Relaxed surfaces of Mg3Li2W5N10 (Cmcm)

Miller indices refer to the conventional cell with roughly a = 14.6 Å, b = 5.0 Å, c = 10.5 Å. A slab's termination, or an adsorbate's site, needn't be the most stable one. Unless it was free, the lattice is the bulk crystal's, which may come from another functional.

A (001) slab (4 Li, 6 Mg, 20 N and 10 W atoms), relaxed in r2SCAN with the first 25 atoms held:
40
Lattice="5.0339 0 0 2.517 7.2727 0 0 0 23.893" pbc="T T F"
Mg 0.009 0 6.223
Mg 5.033 2.899 6.204
Mg 2.516 4.374 6.204
Li 2.513 1.439 6.437
Li 5.03 5.833 6.437
N 1.672 2.927 7.447
N 4.189 4.346 7.447
N 1.672 0 7.451
N 4.202 1.447 7.452
N 6.719 5.826 7.452
W 3.332 0 8.752
W 0.859 1.465 8.752
W 3.344 2.884 8.752
W 5.861 4.389 8.752
W 3.376 5.808 8.752
N 1.662 0 9.996
N 4.209 1.45 10.007
N 1.669 2.93 10.01
N 4.185 4.343 10.01
N 6.726 5.823 10.007
Mg 0 0 11.383
Li 2.517 1.392 11.383
Mg 5.034 2.909 11.383
Mg 2.517 4.364 11.383
Li 5.034 5.881 11.383
N 3.378 0 12.735
N 0.831 1.463 12.723
N 3.376 2.932 12.745
N 5.893 4.341 12.745
N 3.348 5.81 12.723
W 1.709 0 14.027
W 4.219 1.435 14.077
W 1.72 2.892 14.082
W 4.237 4.38 14.082
W 6.736 5.838 14.077
N 0.939 1.455 15.134
N 3.499 2.925 15.144
N 6.016 4.348 15.144
N 3.456 5.818 15.134
N 3.419 0 15.153

A (001) slab with Cl added as an adsorbate (1 Cl, 4 Li, 6 Mg, 20 N and 10 W atoms), relaxed in r2SCAN with the first 25 atoms held:
41
Lattice="5.0339 0 0 2.517 7.2727 0 0 0 23.893" pbc="T T F"
N 3.453 0 6.214
N 0.95 1.45 6.233
N 3.476 2.921 6.23
N 5.992 4.351 6.23
N 3.467 5.823 6.233
W 1.711 0 7.326
W 4.217 1.448 7.289
W 1.709 2.9 7.299
W 4.226 4.373 7.299
W 6.734 5.825 7.289
N 3.372 0 8.622
N 0.825 1.45 8.634
N 3.365 2.93 8.637
N 5.882 4.343 8.637
N 3.342 5.823 8.634
Mg 0 0 10.01
Li 2.517 1.392 10.01
Mg 5.034 2.909 10.01
Mg 2.517 4.364 10.01
Li 5.034 5.881 10.01
N 1.662 0 11.397
N 4.209 1.45 11.386
N 1.669 2.93 11.383
N 4.185 4.343 11.383
N 6.726 5.823 11.386
W 3.342 0.002 12.636
W 0.848 1.456 12.65
W 3.347 2.897 12.647
W 5.868 4.377 12.643
W 3.366 5.813 12.644
N 4.194 4.342 13.936
N 6.717 5.832 13.938
N 4.195 7.262 13.938
N 4.186 1.452 13.974
N 1.673 2.93 13.952
Li 5.034 5.809 14.934
Li 2.446 1.435 14.979
Mg 2.547 7.265 15.143
Mg 5.047 2.911 15.178
Mg 2.531 4.394 15.188
Cl 0.778 1.399 16.928

A (001) slab with Cl added as an adsorbate (1 Cl, 4 Li, 6 Mg, 20 N and 10 W atoms), relaxed in r2SCAN with the first 25 atoms held:
41
Lattice="5.0339 0 0 2.517 7.2727 0 0 0 23.893" pbc="T T F"
N 3.453 0 6.214
N 0.95 1.45 6.233
N 3.476 2.921 6.23
N 5.992 4.351 6.23
N 3.467 5.823 6.233
W 1.711 0 7.326
W 4.217 1.448 7.289
W 1.709 2.9 7.299
W 4.226 4.373 7.299
W 6.734 5.825 7.289
N 3.372 0 8.622
N 0.825 1.45 8.634
N 3.365 2.93 8.637
N 5.882 4.343 8.637
N 3.342 5.823 8.634
Mg 0 0 10.01
Li 2.517 1.392 10.01
Mg 5.034 2.909 10.01
Mg 2.517 4.364 10.01
Li 5.034 5.881 10.01
N 1.662 0 11.397
N 4.209 1.45 11.386
N 1.669 2.93 11.383
N 4.185 4.343 11.383
N 6.726 5.823 11.386
W 0.85 1.452 12.647
W 5.866 4.378 12.64
W 3.364 5.819 12.646
W 5.863 7.271 12.638
W 3.348 2.897 12.652
N 1.674 0.012 13.932
N 6.713 5.812 13.922
N 4.211 1.427 13.951
N 1.66 2.93 13.985
N 4.194 4.367 13.963
Li 5.042 5.879 14.941
Li 2.544 1.446 14.995
Mg 4.982 2.889 15.11
Mg 2.539 4.395 15.187
Mg 2.53 7.212 15.176
Cl 3.42 2.875 16.923

A (001) slab with Cl added as an adsorbate (1 Cl, 4 Li, 6 Mg, 20 N and 10 W atoms), relaxed in r2SCAN with the first 25 atoms held:
41
Lattice="5.0339 0 0 2.517 7.2727 0 0 0 23.893" pbc="T T F"
N 3.453 0 6.214
N 0.95 1.45 6.233
N 3.476 2.921 6.23
N 5.992 4.351 6.23
N 3.467 5.823 6.233
W 1.711 0 7.326
W 4.217 1.448 7.289
W 1.709 2.9 7.299
W 4.226 4.373 7.299
W 6.734 5.825 7.289
N 3.372 0 8.622
N 0.825 1.45 8.634
N 3.365 2.93 8.637
N 5.882 4.343 8.637
N 3.342 5.823 8.634
Mg 0 0 10.01
Li 2.517 1.392 10.01
Mg 5.034 2.909 10.01
Mg 2.517 4.364 10.01
Li 5.034 5.881 10.01
N 1.662 0 11.397
N 4.209 1.45 11.386
N 1.669 2.93 11.383
N 4.185 4.343 11.383
N 6.726 5.823 11.386
W 3.342 0 12.637
W 0.851 1.457 12.638
W 3.368 5.815 12.638
W 3.347 2.898 12.653
W 5.864 4.375 12.653
N 1.683 0 13.884
N 1.665 2.904 13.941
N 4.182 4.369 13.941
N 4.201 1.454 13.985
N 6.718 5.819 13.985
Li 2.482 1.39 15.024
Li 4.999 5.883 15.024
Mg 0.059 0 15.099
Mg 5.03 2.964 15.194
Mg 2.513 4.308 15.194
Cl 1.483 0 16.95

A (001) slab (4 Li, 6 Mg, 20 N and 10 W atoms), relaxed in HSE06+D4 with the first 25 atoms held:
40
Lattice="5.0339 0 0 2.517 7.2727 0 0 0 23.893" pbc="T T F"
N 3.453 0 6.214
N 0.95 1.45 6.233
N 3.476 2.921 6.23
N 5.992 4.351 6.23
N 3.467 5.823 6.233
W 1.711 0 7.326
W 4.217 1.448 7.289
W 1.709 2.9 7.299
W 4.226 4.373 7.299
W 6.734 5.825 7.289
N 3.372 0 8.622
N 0.825 1.45 8.634
N 3.365 2.93 8.637
N 5.882 4.343 8.637
N 3.342 5.823 8.634
Mg 0 0 10.01
Li 2.517 1.392 10.01
Mg 5.034 2.909 10.01
Mg 2.517 4.364 10.01
Li 5.034 5.881 10.01
N 1.662 0 11.397
N 4.209 1.45 11.386
N 1.669 2.93 11.383
N 4.185 4.343 11.383
N 6.726 5.823 11.386
W 3.349 0 12.616
W 0.853 1.456 12.628
W 3.355 2.897 12.624
W 5.872 4.376 12.624
W 3.37 5.817 12.628
N 1.676 0 13.91
N 4.2 1.447 13.909
N 1.677 2.922 13.919
N 4.194 4.351 13.919
N 6.717 5.825 13.909
Li 2.515 1.432 14.902
Li 5.032 5.841 14.902
Mg 0.012 0 15.137
Mg 5.035 2.892 15.142
Mg 2.518 4.381 15.142

A (001) slab with Cl added as an adsorbate (1 Cl, 4 Li, 6 Mg, 20 N and 10 W atoms), relaxed in HSE06+D4 with the first 25 atoms held:
41
Lattice="5.0339 0 0 2.517 7.2727 0 0 0 23.893" pbc="T T F"
N 3.453 0 6.214
N 0.95 1.45 6.233
N 3.476 2.921 6.23
N 5.992 4.351 6.23
N 3.467 5.823 6.233
W 1.711 0 7.326
W 4.217 1.448 7.289
W 1.709 2.9 7.299
W 4.226 4.373 7.299
W 6.734 5.825 7.289
N 3.372 0 8.622
N 0.825 1.45 8.634
N 3.365 2.93 8.637
N 5.882 4.343 8.637
N 3.342 5.823 8.634
Mg 0 0 10.01
Li 2.517 1.392 10.01
Mg 5.034 2.909 10.01
Mg 2.517 4.364 10.01
Li 5.034 5.881 10.01
N 1.662 0 11.397
N 4.209 1.45 11.386
N 1.669 2.93 11.383
N 4.185 4.343 11.383
N 6.726 5.823 11.386
W 3.347 0.002 12.618
W 0.852 1.456 12.631
W 3.352 2.898 12.627
W 5.873 4.377 12.625
W 3.371 5.814 12.626
N 4.183 1.452 13.942
N 1.678 2.928 13.92
N 4.196 4.343 13.909
N 6.718 5.835 13.912
N 4.199 7.261 13.907
Li 2.447 1.432 14.92
Li 5.037 5.814 14.876
Mg 0.035 0 15.089
Mg 5.052 2.905 15.121
Mg 2.531 4.392 15.138
Cl 0.822 1.406 16.857
